Relaxed structures: Fm-3m Pt(111) on Fm-3m LaSb(100)

10 cells of Pt(111) on 3 of LaSb(100), with [1-21] along [011]; the film is strained by −0.3% and −4.1% in the plane and +3.1% along its normal. The learned potential PET-MAD placed the film on the substrate, for up to three pairs of terminations. DFT then relaxed up to 6 Å on each side of the interface, with the rest of the substrate held and the rest of the film rigid, and the same atoms of each slab alone.

The interface (La12Pt60Sb12), relaxed in r2SCAN+rVV10:
84
Lattice="4.6235 0 0 0 13.8706 0 0 0 38.4" pbc="T T F"
Sb 4.62 0.015 7.21
Sb 4.62 4.638 7.21
Sb 4.62 9.261 7.21
La 2.312 2.329 7.37
La 2.312 6.953 7.37
La 2.312 11.577 7.37
La 0.005 0.013 10.498
Sb 2.307 2.323 10.528
La 0.005 4.637 10.498
Sb 2.307 6.946 10.528
La 0.005 9.26 10.498
Sb 2.307 11.57 10.528
Sb 0.001 0.007 13.731
Sb 0 4.632 13.706
Sb 0.001 9.257 13.73
La 2.317 2.32 13.774
La 2.316 6.944 13.774
La 2.307 11.568 13.795
La 0.033 4.627 16.946
La 0.003 0.011 16.989
Sb 2.362 2.336 17.042
Sb 2.359 6.92 17.043
La 0.003 9.245 16.987
Sb 2.264 11.562 17.116
Pt 1.244 1.858 19.42
Pt 3.543 3.252 19.438
Pt 3.545 6.028 19.435
Pt 1.246 7.424 19.42
Pt 3.618 11.577 19.435
Pt 1.287 10.186 19.493
Pt 1.287 12.967 19.498
Pt 3.559 0.485 19.625
Pt 1.241 4.641 19.557
Pt 3.56 8.797 19.626
Pt 0.503 3.246 21.848
Pt 0.503 6.034 21.847
Pt 0.538 0.48 21.864
Pt 2.818 1.883 21.918
Pt 2.836 4.64 21.875
Pt 2.819 7.397 21.917
Pt 0.539 8.8 21.862
Pt 2.84 10.196 21.912
Pt 0.514 11.575 21.858
Pt 2.841 12.955 21.913
Pt 2.057 0.478 24.22
Pt 4.374 1.867 24.204
Pt 2.056 3.257 24.203
Pt 4.367 4.638 24.209
Pt 2.055 6.02 24.202
Pt 4.373 7.409 24.204
Pt 2.057 8.798 24.22
Pt 4.371 10.185 24.221
Pt 2.053 11.573 24.202
Pt 4.372 12.961 24.221
Pt 3.586 0.474 26.527
Pt 1.274 1.861 26.527
Pt 3.586 3.249 26.527
Pt 1.274 4.636 26.527
Pt 3.586 6.023 26.527
Pt 1.274 7.41 26.527
Pt 3.586 8.797 26.527
Pt 1.274 10.184 26.527
Pt 3.586 11.571 26.527
Pt 1.274 12.958 26.527
Pt 0.502 0.472 28.85
Pt 2.813 1.859 28.85
Pt 0.502 3.246 28.85
Pt 2.813 4.633 28.85
Pt 0.502 6.02 28.85
Pt 2.813 7.407 28.85
Pt 0.502 8.794 28.85
Pt 2.813 10.181 28.85
Pt 0.502 11.568 28.85
Pt 2.813 12.955 28.85
Pt 2.036 0.474 31.216
Pt 4.347 1.861 31.216
Pt 2.036 3.248 31.216
Pt 4.347 4.635 31.216
Pt 2.036 6.022 31.216
Pt 4.347 7.409 31.216
Pt 2.036 8.796 31.216
Pt 4.347 10.183 31.216
Pt 2.036 11.57 31.216
Pt 4.347 12.958 31.216

The strained slab of Fm-3m Pt(111) alone (Pt60), relaxed in r2SCAN+rVV10:
60
Lattice="4.6235 0 0 0 13.8706 0 0 0 25.6" pbc="T T F"
Pt 3.644 0.575 6.998
Pt 1.332 1.962 6.998
Pt 3.644 3.349 6.998
Pt 1.332 4.736 6.998
Pt 3.644 6.123 6.998
Pt 1.332 7.51 6.998
Pt 3.644 8.897 6.998
Pt 1.332 10.284 6.998
Pt 3.644 11.671 6.998
Pt 1.332 13.058 6.998
Pt 0.558 0.534 9.333
Pt 2.87 1.921 9.333
Pt 0.558 3.308 9.334
Pt 2.87 4.695 9.334
Pt 0.558 6.082 9.333
Pt 2.87 7.469 9.333
Pt 0.558 8.856 9.333
Pt 2.87 10.243 9.334
Pt 0.558 11.63 9.334
Pt 2.87 13.018 9.334
Pt 2.104 0.495 11.648
Pt 4.416 1.882 11.648
Pt 2.104 3.269 11.648
Pt 4.416 4.656 11.648
Pt 2.104 6.043 11.648
Pt 4.416 7.43 11.648
Pt 2.104 8.817 11.648
Pt 4.416 10.204 11.648
Pt 2.104 11.591 11.648
Pt 4.416 12.978 11.648
Pt 3.636 0.472 13.96
Pt 1.324 1.859 13.96
Pt 3.636 3.247 13.96
Pt 1.324 4.634 13.96
Pt 3.636 6.021 13.96
Pt 1.324 7.408 13.96
Pt 3.636 8.795 13.96
Pt 1.324 10.182 13.96
Pt 3.636 11.569 13.96
Pt 1.324 12.956 13.96
Pt 0.551 0.47 16.283
Pt 2.863 1.857 16.283
Pt 0.551 3.244 16.283
Pt 2.863 4.631 16.283
Pt 0.551 6.018 16.283
Pt 2.863 7.405 16.283
Pt 0.551 8.792 16.283
Pt 2.863 10.179 16.283
Pt 0.551 11.566 16.283
Pt 2.863 12.953 16.283
Pt 2.085 0.472 18.648
Pt 4.397 1.859 18.648
Pt 2.085 3.246 18.648
Pt 4.397 4.633 18.648
Pt 2.085 6.02 18.648
Pt 4.397 7.407 18.648
Pt 2.085 8.794 18.648
Pt 4.397 10.181 18.648
Pt 2.085 11.569 18.648
Pt 4.397 12.956 18.648
